Relaxed structures from a DFT study of Mg on Rh's site at the 1/2⟨110⟩ edge dislocation in Rh (Fm-3m)

They can include metastable forms and reference structures, such as a clean host or a free molecule. Learned potentials proposed many of the starting structures, and made any amorphous part.

The defect in the dipole's cell (MgRh743), relaxed in PBEsol with the first 504 atoms held:
744
Lattice="41.6992 0 0 0.0692 26.1953 2.3156 0 0 9.2623" pbc="T T T"
Rh 36.153 1.019 0.745
Rh 14 1.176 0.719
Rh 38.925 1.153 0.724
Rh 0.006 1.285 0.7
Rh 11.214 1.309 0.691
Rh 2.791 1.379 0.671
Rh 5.601 1.407 0.656
Rh 8.422 1.389 0.664
Rh 22.491 7.32 0.716
Rh 25.157 7.276 0.715
Rh 27.825 7.275 0.715
Rh 30.493 7.317 0.715
Rh 19.832 7.403 0.717
Rh 33.156 7.396 0.716
Rh 17.188 7.516 0.725
Rh 35.806 7.503 0.72
Rh 38.43 7.634 0.739
Rh 27.861 0.737 0.801
Rh 30.628 0.792 0.788
Rh 33.389 0.894 0.767
Rh 14.578 7.658 0.751
Rh 12.017 7.824 0.811
Rh 41.007 7.792 0.788
Rh 1.848 7.905 0.868
Rh 4.384 7.889 0.949
Rh 9.481 7.899 0.9
Rh 6.939 7.875 0.963
Rh 7.033 3.547 1.344
Rh 12.718 3.399 1.441
Rh 1.308 3.503 1.411
Rh 9.903 3.521 1.391
Rh 4.162 3.551 1.354
Rh 23.738 2.932 1.529
Rh 26.478 2.904 1.532
Rh 29.216 2.93 1.529
Rh 20.998 3.008 1.517
Rh 31.953 3.004 1.519
Rh 18.252 3.119 1.499
Rh 34.696 3.109 1.502
Rh 37.447 3.234 1.481
Rh 15.493 3.253 1.474
Rh 40.213 3.371 1.452
Rh 29.138 9.481 1.477
Rh 31.776 9.541 1.483
Rh 34.407 9.638 1.492
Rh 37.022 9.764 1.509
Rh 13.395 9.936 1.548
Rh 39.62 9.91 1.537
Rh 34.248 16.243 1.51
Rh 36.844 16.389 1.54
Rh 0.509 10.043 1.577
Rh 3.093 10.103 1.615
Rh 5.663 10.103 1.632
Rh 8.229 10.099 1.623
Rh 10.809 10.058 1.59
Rh 39.457 16.518 1.558
Rh 0.388 16.619 1.567
Rh 3.026 16.684 1.574
Rh 5.665 16.708 1.577
Rh 8.304 16.691 1.575
Rh 5.607 5.671 1.94
Rh 2.731 5.662 2.002
Rh 8.459 5.662 1.965
Rh 11.401 5.601 2.108
Rh 16.992 5.339 2.244
Rh 35.967 5.327 2.25
Rh 14.24 5.472 2.208
Rh 38.702 5.452 2.223
Rh 41.498 5.583 2.156
Rh 30.432 11.698 2.241
Rh 7.062 25.436 2.25
Rh 22.426 5.138 2.272
Rh 25.132 5.09 2.277
Rh 27.836 5.09 2.277
Rh 30.541 5.136 2.273
Rh 19.714 5.225 2.262
Rh 33.25 5.219 2.264
Rh 33.052 11.78 2.257
Rh 35.662 11.901 2.276
Rh 38.263 12.043 2.299
Rh 12.157 12.201 2.336
Rh 40.862 12.181 2.328
Rh 32.866 18.359 2.256
Rh 35.438 18.519 2.309
Rh 38.056 18.652 2.33
Rh 1.667 18.846 2.336
Rh 40.704 18.763 2.335
Rh 4.334 18.893 2.336
Rh 7.002 18.897 2.336
Rh 9.669 18.858 2.336
Rh 34.92 25 2.33
Rh 37.693 25.135 2.309
Rh 12.598 25.284 2.283
Rh 40.458 25.262 2.287
Rh 1.52 25.368 2.266
Rh 4.286 25.429 2.251
Rh 9.834 25.385 2.261
Rh 1.765 12.274 2.36
Rh 4.365 12.309 2.383
Rh 6.959 12.308 2.386
Rh 9.555 12.281 2.368
Rh 32.139 24.871 2.355
Rh 15.391 1.105 3.046
Rh 37.538 1.086 3.05
Rh 12.607 1.247 3.021
Rh 40.314 1.221 3.028
Rh 1.398 1.339 3
Rh 4.191 1.401 2.976
Rh 7.014 1.404 2.972
Rh 9.82 1.358 2.991
Rh 23.824 7.293 3.031
Rh 26.491 7.27 3.03
Rh 29.16 7.291 3.031
Rh 21.16 7.357 3.032
Rh 31.826 7.352 3.031
Rh 34.484 7.447 3.033
Rh 18.507 7.456 3.035
Rh 15.878 7.583 3.05
Rh 37.122 7.566 3.042
Rh 31.704 13.924 3.019
Rh 34.305 14.039 3.05
Rh 29.246 0.758 3.112
Rh 32.009 0.839 3.093
Rh 34.77 0.955 3.071
Rh 13.291 7.742 3.093
Rh 39.725 7.71 3.074
Rh 0.58 7.864 3.14
Rh 36.904 14.182 3.078
Rh 39.507 14.319 3.099
Rh 0.423 14.427 3.116
Rh 10.9 14.44 3.12
Rh 3.044 14.491 3.131
Rh 5.663 14.512 3.139
Rh 8.281 14.496 3.134
Rh 36.52 20.767 3.131
Rh 39.245 20.887 3.111
Rh 0.26 20.987 3.099
Rh 2.967 21.057 3.092
Rh 5.671 21.086 3.089
Rh 8.376 21.067 3.091
Rh 3.115 7.908 3.229
Rh 10.748 7.88 3.169
Rh 33.753 20.635 3.176
Rh 5.66 7.875 3.282
Rh 8.213 7.888 3.255
Rh 2.727 3.541 3.696
Rh 5.598 3.55 3.658
Rh 8.47 3.543 3.677
Rh 11.318 3.47 3.736
Rh 25.108 2.911 3.847
Rh 27.847 2.91 3.847
Rh 22.369 2.965 3.84
Rh 30.584 2.962 3.841
Rh 19.627 3.06 3.824
Rh 33.324 3.054 3.827
Rh 16.875 3.184 3.803
Rh 36.07 3.17 3.808
Rh 14.108 3.325 3.774
Rh 38.828 3.302 3.783
Rh 41.604 3.441 3.75
Rh 27.818 9.467 3.79
Rh 30.457 9.506 3.795
Rh 33.093 9.586 3.803
Rh 35.717 9.698 3.815
Rh 38.323 9.835 3.837
Rh 14.689 9.859 3.846
Rh 32.954 16.171 3.806
Rh 35.545 16.317 3.842
Rh 1.567 23.199 3.843
Rh 9.782 23.215 3.841
Rh 4.304 23.256 3.836
Rh 7.043 23.263 3.835
Rh 12.102 10.006 3.884
Rh 40.914 9.983 3.872
Rh 1.802 10.084 3.913
Rh 4.38 10.106 3.942
Rh 6.945 10.101 3.946
Rh 9.517 10.087 3.924
Rh 38.149 16.457 3.866
Rh 40.77 16.573 3.879
Rh 1.706 16.656 3.886
Rh 4.346 16.701 3.892
Rh 6.985 16.704 3.892
Rh 9.623 16.667 3.887
Rh 32.239 22.713 3.938
Rh 35.018 22.852 3.903
Rh 37.778 22.985 3.877
Rh 40.526 23.104 3.858
Rh 9.921 5.642 4.338
Rh 4.181 5.672 4.271
Rh 7.027 5.668 4.258
Rh 1.252 5.631 4.398
Rh 15.623 5.404 4.545
Rh 12.839 5.542 4.488
Rh 40.089 5.519 4.515
Rh 23.779 5.109 4.591
Rh 26.484 5.084 4.593
Rh 29.188 5.107 4.591
Rh 21.071 5.178 4.583
Rh 31.895 5.173 4.585
Rh 18.355 5.279 4.57
Rh 34.607 5.27 4.573
Rh 37.33 5.388 4.554
Rh 31.743 11.733 4.564
Rh 34.359 11.836 4.581
Rh 36.964 11.971 4.602
Rh 39.562 12.115 4.629
Rh 34.145 18.441 4.602
Rh 36.742 18.589 4.638
Rh 39.378 18.711 4.65
Rh 36.308 25.068 4.635
Rh 39.076 25.2 4.614
Rh 0.14 25.319 4.592
Rh 11.216 25.34 4.587
Rh 2.901 25.405 4.573
Rh 5.673 25.44 4.565
Rh 8.449 25.417 4.569
Rh 0.464 12.235 4.659
Rh 10.856 12.248 4.668
Rh 3.066 12.298 4.689
Rh 5.662 12.311 4.703
Rh 8.256 12.3 4.695
Rh 0.334 18.808 4.651
Rh 3 18.874 4.652
Rh 5.669 18.9 4.652
Rh 8.336 18.883 4.652
Rh 30.748 24.82 4.686
Rh 33.53 24.933 4.658
Rh 0.006 1.285 5.331
Rh 11.214 1.309 5.322
Rh 2.791 1.379 5.302
Rh 5.601 1.407 5.287
Rh 8.422 1.389 5.295
Rh 22.491 7.32 5.347
Rh 25.157 7.276 5.346
Rh 27.825 7.275 5.346
Rh 30.493 7.317 5.347
Rh 19.832 7.403 5.348
Rh 33.156 7.396 5.347
Rh 27.861 0.737 5.432
Rh 30.628 0.792 5.419
Rh 33.389 0.894 5.398
Rh 36.153 1.019 5.376
Rh 14 1.176 5.35
Rh 38.925 1.153 5.355
Rh 17.188 7.516 5.356
Rh 35.806 7.503 5.351
Rh 38.43 7.634 5.37
Rh 14.578 7.658 5.382
Rh 12.017 7.824 5.443
Rh 41.007 7.792 5.419
Rh 33.005 13.975 5.351
Rh 35.604 14.11 5.38
Rh 38.204 14.253 5.405
Rh 40.813 14.378 5.423
Rh 1.733 14.465 5.44
Rh 9.59 14.474 5.443
Rh 37.885 20.829 5.435
Rh 40.603 20.94 5.42
Rh 1.614 21.026 5.41
Rh 9.729 21.04 5.409
Rh 4.32 21.077 5.406
Rh 7.023 21.083 5.405
Rh 1.848 7.905 5.5
Rh 9.481 7.899 5.531
Rh 4.354 14.506 5.452
Rh 6.972 14.509 5.454
Rh 32.336 20.574 5.542
Rh 35.145 20.702 5.464
Rh 4.384 7.889 5.58
Rh 6.939 7.875 5.594
Rh 1.308 3.503 6.042
Rh 7.033 3.547 5.975
Rh 9.903 3.521 6.022
Rh 4.162 3.551 5.985
Rh 20.998 3.008 6.148
Rh 18.252 3.119 6.13
Rh 34.696 3.109 6.133
Rh 37.447 3.234 6.112
Rh 15.493 3.252 6.105
Rh 12.718 3.399 6.072
Rh 40.213 3.371 6.083
Rh 29.138 9.481 6.108
Rh 31.776 9.541 6.114
Rh 34.407 9.638 6.123
Rh 37.022 9.764 6.14
Rh 34.248 16.243 6.141
Rh 5.673 23.266 6.15
Rh 23.738 2.932 6.16
Rh 26.478 2.904 6.163
Rh 29.216 2.93 6.161
Rh 31.953 3.004 6.15
Rh 13.395 9.936 6.179
Rh 39.62 9.91 6.169
Rh 0.509 10.043 6.208
Rh 3.093 10.103 6.246
Rh 10.809 10.058 6.221
Rh 36.844 16.389 6.171
Rh 39.457 16.518 6.189
Rh 0.388 16.619 6.198
Rh 3.026 16.684 6.205
Rh 5.665 16.708 6.208
Rh 8.304 16.691 6.206
Rh 33.633 22.782 6.235
Rh 36.4 22.92 6.205
Rh 39.153 23.047 6.183
Rh 0.198 23.155 6.166
Rh 2.935 23.233 6.154
Rh 8.413 23.245 6.153
Rh 11.152 23.174 6.163
Rh 5.663 10.103 6.263
Rh 8.229 10.099 6.254
Rh 2.731 5.662 6.633
Rh 5.607 5.671 6.571
Rh 8.459 5.662 6.597
Rh 11.401 5.601 6.739
Rh 14.24 5.472 6.839
Rh 41.498 5.583 6.787
Rh 22.426 5.138 6.903
Rh 25.132 5.09 6.908
Rh 27.836 5.09 6.908
Rh 30.541 5.136 6.904
Rh 19.714 5.225 6.893
Rh 33.25 5.219 6.895
Rh 16.992 5.339 6.875
Rh 35.967 5.327 6.881
Rh 38.702 5.452 6.854
Rh 30.432 11.698 6.872
Rh 33.052 11.78 6.888
Rh 35.662 11.901 6.907
Rh 38.263 12.043 6.93
Rh 32.866 18.359 6.887
Rh 35.438 18.519 6.94
Rh 37.693 25.135 6.94
Rh 12.598 25.284 6.914
Rh 40.458 25.262 6.919
Rh 1.52 25.368 6.897
Rh 4.286 25.429 6.883
Rh 7.062 25.436 6.881
Rh 9.834 25.385 6.892
Rh 12.157 12.201 6.967
Rh 40.862 12.181 6.959
Rh 1.765 12.274 6.991
Rh 4.365 12.309 7.014
Rh 6.959 12.308 7.017
Rh 9.555 12.281 6.999
Rh 38.056 18.652 6.961
Rh 1.667 18.846 6.967
Rh 40.704 18.763 6.967
Rh 4.334 18.893 6.967
Rh 7.002 18.897 6.967
Rh 9.669 18.858 6.967
Rh 32.139 24.871 6.986
Rh 34.92 25 6.961
Rh 1.398 1.339 7.631
Rh 4.191 1.401 7.607
Rh 7.014 1.404 7.603
Rh 9.82 1.358 7.622
Rh 31.704 13.924 7.65
Rh 29.246 0.758 7.742
Rh 32.009 0.839 7.724
Rh 34.77 0.955 7.702
Rh 15.391 1.105 7.677
Rh 37.538 1.086 7.681
Rh 12.607 1.247 7.652
Rh 40.314 1.221 7.659
Rh 23.824 7.293 7.662
Rh 26.491 7.27 7.661
Rh 29.16 7.291 7.662
Rh 21.16 7.357 7.663
Rh 31.826 7.352 7.662
Rh 34.484 7.447 7.663
Rh 18.507 7.456 7.666
Rh 15.878 7.583 7.681
Rh 37.122 7.566 7.673
Rh 13.291 7.742 7.723
Rh 39.725 7.71 7.705
Rh 34.305 14.039 7.682
Rh 36.904 14.182 7.709
Rh 39.507 14.319 7.73
Rh 0.423 14.427 7.747
Rh 39.245 20.887 7.742
Rh 0.26 20.987 7.73
Rh 2.967 21.057 7.723
Rh 5.671 21.086 7.721
Rh 8.376 21.067 7.722
Rh 0.58 7.864 7.771
Rh 10.748 7.88 7.8
Rh 10.9 14.44 7.751
Rh 3.044 14.491 7.762
Rh 5.663 14.512 7.77
Rh 8.281 14.496 7.765
Rh 33.753 20.635 7.808
Rh 36.52 20.767 7.763
Rh 3.115 7.909 7.86
Rh 5.66 7.875 7.913
Rh 8.213 7.888 7.885
Rh 2.727 3.541 8.327
Rh 5.598 3.55 8.288
Rh 8.47 3.543 8.308
Rh 16.874 3.183 8.434
Rh 36.07 3.17 8.439
Rh 14.108 3.325 8.405
Rh 38.828 3.302 8.414
Rh 41.604 3.441 8.381
Rh 11.318 3.469 8.366
Rh 27.818 9.467 8.421
Rh 30.457 9.506 8.426
Rh 33.093 9.586 8.434
Rh 35.717 9.698 8.446
Rh 32.954 16.171 8.437
Rh 25.108 2.911 8.478
Rh 27.847 2.91 8.478
Rh 22.369 2.965 8.471
Rh 30.584 2.962 8.472
Rh 19.627 3.06 8.455
Rh 33.324 3.054 8.457
Rh 38.323 9.835 8.468
Rh 14.689 9.859 8.477
Rh 12.102 10.006 8.515
Rh 40.914 9.983 8.503
Rh 1.802 10.084 8.544
Rh 35.545 16.317 8.473
Rh 38.149 16.457 8.497
Rh 40.77 16.573 8.51
Rh 1.706 16.656 8.517
Rh 4.346 16.701 8.523
Rh 6.985 16.704 8.523
Rh 9.623 16.667 8.518
Rh 35.018 22.852 8.534
Rh 37.778 22.985 8.508
Rh 40.526 23.104 8.489
Rh 1.567 23.199 8.474
Rh 9.782 23.215 8.472
Rh 4.304 23.256 8.467
Rh 7.043 23.263 8.466
Rh 4.38 10.106 8.573
Rh 6.945 10.101 8.577
Rh 9.517 10.087 8.555
Rh 32.239 22.713 8.569
Rh 4.181 5.672 8.902
Rh 7.027 5.668 8.889
Rh 1.251 5.631 9.029
Rh 9.921 5.642 8.969
Rh 12.839 5.542 9.119
Rh 40.089 5.519 9.145
Rh 23.779 5.109 9.221
Rh 26.484 5.084 9.224
Rh 29.188 5.107 9.222
Rh 21.071 5.178 9.214
Rh 31.895 5.173 9.216
Rh 18.355 5.279 9.201
Rh 34.607 5.27 9.204
Rh 15.623 5.404 9.176
Rh 37.33 5.388 9.185
Rh 31.743 11.733 9.195
Rh 34.359 11.836 9.212
Rh 36.964 11.971 9.233
Rh 34.145 18.441 9.233
Rh 39.076 25.2 9.245
Rh 0.14 25.319 9.223
Rh 11.216 25.34 9.218
Rh 2.901 25.405 9.204
Rh 5.673 25.44 9.196
Rh 8.449 25.417 9.2
Rh 39.562 12.115 9.259
Rh 0.464 12.235 9.29
Rh 10.856 12.248 9.299
Rh 3.066 12.298 9.32
Rh 5.662 12.311 9.334
Rh 8.256 12.3 9.326
Rh 36.742 18.589 9.269
Rh 39.378 18.711 9.28
Rh 0.334 18.808 9.282
Rh 3 18.874 9.282
Rh 5.669 18.9 9.283
Rh 8.336 18.883 9.282
Rh 30.748 24.82 9.317
Rh 33.53 24.933 9.288
Rh 36.308 25.068 9.266
Rh 33.005 13.975 9.982
Rh 35.604 14.11 10.011
Rh 38.204 14.253 10.035
Rh 1.614 21.026 10.041
Rh 9.729 21.04 10.04
Rh 4.32 21.078 10.036
Rh 7.023 21.083 10.036
Rh 40.813 14.378 10.054
Rh 1.733 14.465 10.071
Rh 4.354 14.506 10.083
Rh 6.972 14.509 10.085
Rh 9.59 14.474 10.074
Rh 35.145 20.702 10.095
Rh 37.885 20.829 10.066
Rh 40.603 20.94 10.051
Rh 32.336 20.574 10.173
Rh 36.4 22.92 10.836
Rh 39.153 23.047 10.813
Rh 0.198 23.155 10.796
Rh 2.935 23.233 10.785
Rh 8.413 23.245 10.784
Rh 11.152 23.174 10.794
Rh 5.673 23.266 10.781
Rh 33.633 22.782 10.866
Rh 16.782 1.032 0.744
Rh 25.089 0.742 0.802
Rh 22.317 0.797 0.79
Rh 19.55 0.899 0.769
Rh 29.074 16.066 1.427
Rh 21.224 9.546 1.482
Rh 23.86 9.484 1.475
Rh 26.499 9.463 1.473
Rh 18.596 9.646 1.495
Rh 15.986 9.78 1.515
Rh 21.352 16.115 1.465
Rh 31.659 16.116 1.467
Rh 18.777 16.249 1.499
Rh 16.177 16.402 1.537
Rh 13.566 16.533 1.558
Rh 10.94 16.633 1.567
Rh 22.673 18.278 2.15
Rh 25.217 18.309 2.068
Rh 27.785 18.284 2.089
Rh 22.576 11.702 2.236
Rh 25.194 11.666 2.224
Rh 27.811 11.663 2.227
Rh 30.326 18.261 2.166
Rh 19.957 11.782 2.255
Rh 17.349 11.911 2.276
Rh 14.753 12.062 2.304
Rh 20.127 18.346 2.272
Rh 17.581 18.526 2.311
Rh 14.969 18.667 2.334
Rh 12.328 18.78 2.336
Rh 18.155 25.004 2.332
Rh 15.372 25.152 2.308
Rh 23.734 24.795 2.388
Rh 26.548 24.767 2.396
Rh 29.357 24.786 2.383
Rh 20.94 24.875 2.362
Rh 21.31 13.92 3.018
Rh 23.909 13.879 2.981
Rh 26.503 13.863 2.972
Rh 29.1 13.87 2.986
Rh 18.71 14.043 3.047
Rh 26.477 0.733 3.118
Rh 20.935 0.842 3.095
Rh 23.701 0.762 3.112
Rh 18.168 0.963 3.071
Rh 16.114 14.194 3.077
Rh 13.512 14.336 3.101
Rh 16.535 20.78 3.142
Rh 13.801 20.906 3.115
Rh 11.085 21.004 3.099
Rh 19.317 20.639 3.201
Rh 22.228 20.538 3.331
Rh 30.876 20.529 3.301
Rh 25.127 20.51 3.411
Rh 27.961 20.499 3.408
Rh 25.221 16.075 3.723
Rh 27.788 16.066 3.729
Rh 22.541 9.51 3.794
Rh 25.179 9.469 3.788
Rh 19.909 9.591 3.803
Rh 17.289 9.71 3.819
Rh 22.649 16.09 3.754
Rh 30.367 16.08 3.761
Rh 20.063 16.168 3.802
Rh 17.473 16.321 3.838
Rh 14.874 16.471 3.866
Rh 12.254 16.588 3.879
Rh 20.835 22.714 3.947
Rh 18.042 22.86 3.916
Rh 15.278 23.001 3.881
Rh 12.525 23.124 3.857
Rh 23.682 22.639 3.999
Rh 26.548 22.625 4.023
Rh 29.412 22.625 3.991
Rh 23.961 18.289 4.411
Rh 26.512 18.3 4.381
Rh 29.059 18.264 4.436
Rh 23.886 11.678 4.544
Rh 26.503 11.66 4.54
Rh 29.121 11.676 4.548
Rh 21.414 18.298 4.504
Rh 31.595 18.293 4.53
Rh 21.266 11.742 4.558
Rh 18.651 11.841 4.58
Rh 16.05 11.984 4.605
Rh 13.455 12.137 4.635
Rh 18.86 18.437 4.595
Rh 16.278 18.599 4.64
Rh 16.759 25.081 4.637
Rh 13.984 25.221 4.611
Rh 13.652 18.727 4.65
Rh 10.999 18.824 4.652
Rh 22.332 24.822 4.693
Rh 25.137 24.775 4.71
Rh 27.956 24.769 4.707
Rh 19.545 24.936 4.663
Rh 22.611 13.895 5.314
Rh 25.208 13.869 5.288
Rh 27.801 13.862 5.292
Rh 30.402 13.889 5.317
Rh 20.007 13.978 5.349
Rh 25.089 0.742 5.433
Rh 22.317 0.797 5.421
Rh 19.552 0.899 5.399
Rh 16.782 1.031 5.375
Rh 17.41 14.118 5.376
Rh 14.814 14.27 5.406
Rh 12.207 14.394 5.426
Rh 15.166 20.846 5.443
Rh 12.442 20.959 5.422
Rh 17.921 20.71 5.485
Rh 20.774 20.577 5.577
Rh 23.697 20.518 5.697
Rh 26.539 20.502 5.734
Rh 29.403 20.504 5.688
Rh 26.505 16.073 6.04
Rh 21.224 9.546 6.112
Rh 23.861 9.484 6.106
Rh 26.498 9.465 6.104
Rh 18.596 9.646 6.125
Rh 15.987 9.782 6.147
Rh 21.357 16.125 6.096
Rh 23.939 16.074 6.054
Rh 29.076 16.066 6.057
Rh 31.66 16.115 6.098
Rh 18.77 16.242 6.14
Rh 16.179 16.401 6.172
Rh 13.567 16.534 6.189
Rh 10.94 16.633 6.199
Rh 19.444 22.777 6.247
Rh 16.662 22.93 6.212
Rh 13.901 23.066 6.184
Rh 25.117 22.632 6.334
Rh 27.98 22.621 6.33
Rh 22.255 22.671 6.286
Rh 30.834 22.656 6.277
Rh 22.692 18.28 6.737
Rh 25.226 18.302 6.699
Rh 27.789 18.287 6.714
Rh 30.327 18.261 6.798
Rh 22.575 11.7 6.867
Rh 25.191 11.671 6.857
Rh 27.811 11.663 6.858
Rh 19.959 11.779 6.885
Rh 17.351 11.916 6.909
Rh 14.752 12.062 6.935
Rh 20.157 18.344 6.853
Rh 17.598 18.525 6.94
Rh 15.371 25.151 6.94
Rh 14.974 18.667 6.959
Rh 12.33 18.78 6.968
Rh 23.732 24.795 7.018
Rh 26.547 24.768 7.027
Rh 29.357 24.786 7.014
Rh 20.938 24.876 6.993
Rh 18.154 25.005 6.965
Rh 21.309 13.931 7.644
Rh 23.913 13.869 7.613
Rh 26.505 13.863 7.604
Rh 29.101 13.869 7.618
Rh 20.935 0.843 7.727
Rh 23.702 0.763 7.745
Rh 18.168 0.963 7.703
Rh 18.704 14.026 7.674
Rh 16.112 14.195 7.709
Rh 13.512 14.336 7.732
Rh 13.804 20.905 7.746
Rh 11.086 21.004 7.73
Rh 26.478 0.735 7.75
Rh 19.352 20.62 7.842
Rh 16.54 20.777 7.775
Rh 30.878 20.53 7.932
Rh 22.281 20.569 7.949
Rh 25.115 20.508 8.048
Rh 27.96 20.5 8.038
Rh 22.541 9.51 8.425
Rh 25.179 9.469 8.419
Rh 19.909 9.591 8.435
Rh 17.289 9.709 8.449
Rh 20.061 16.149 8.429
Rh 22.644 16.09 8.378
Rh 25.218 16.079 8.357
Rh 27.788 16.064 8.36
Rh 30.366 16.081 8.392
Rh 17.479 16.326 8.47
Rh 14.874 16.469 8.495
Rh 12.255 16.589 8.511
Rh 18.054 22.852 8.541
Rh 15.281 23 8.512
Rh 12.526 23.124 8.489
Rh 29.414 22.625 8.622
Rh 20.848 22.706 8.583
Rh 23.702 22.654 8.641
Rh 26.545 22.625 8.654
Rh 23.946 18.294 9.038
Rh 26.51 18.3 9.015
Rh 29.049 18.264 9.065
Mg 21.408 18.363 9.132
Rh 21.265 11.742 9.192
Rh 23.884 11.678 9.177
Rh 26.502 11.66 9.171
Rh 29.121 11.676 9.18
Rh 18.651 11.839 9.214
Rh 16.049 11.985 9.237
Rh 31.592 18.294 9.161
Rh 18.871 18.431 9.241
Rh 13.985 25.22 9.242
Rh 13.455 12.136 9.266
Rh 16.278 18.6 9.269
Rh 13.664 18.727 9.282
Rh 11.003 18.824 9.283
Rh 22.333 24.828 9.322
Rh 25.142 24.78 9.343
Rh 27.956 24.769 9.338
Rh 19.547 24.937 9.292
Rh 16.762 25.079 9.266
Rh 22.609 13.899 9.942
Rh 25.206 13.869 9.92
Rh 27.8 13.864 9.924
Rh 30.402 13.89 9.948
Rh 20.009 13.979 9.977
Rh 17.413 14.119 10.008
Rh 14.815 14.269 10.037
Rh 12.207 14.394 10.057
Rh 17.928 20.708 10.111
Rh 15.167 20.846 10.074
Rh 12.442 20.958 10.052
Rh 20.752 20.611 10.235
Rh 23.674 20.513 10.335
Rh 29.403 20.504 10.318
Rh 26.545 20.502 10.363
Rh 23.925 16.09 10.674
Rh 26.501 16.075 10.67
Rh 16.66 22.93 10.841
Rh 13.901 23.066 10.815
Rh 22.264 22.671 10.922
Rh 30.834 22.656 10.908
Rh 19.429 22.795 10.88
Rh 25.117 22.628 10.968
Rh 27.98 22.621 10.96
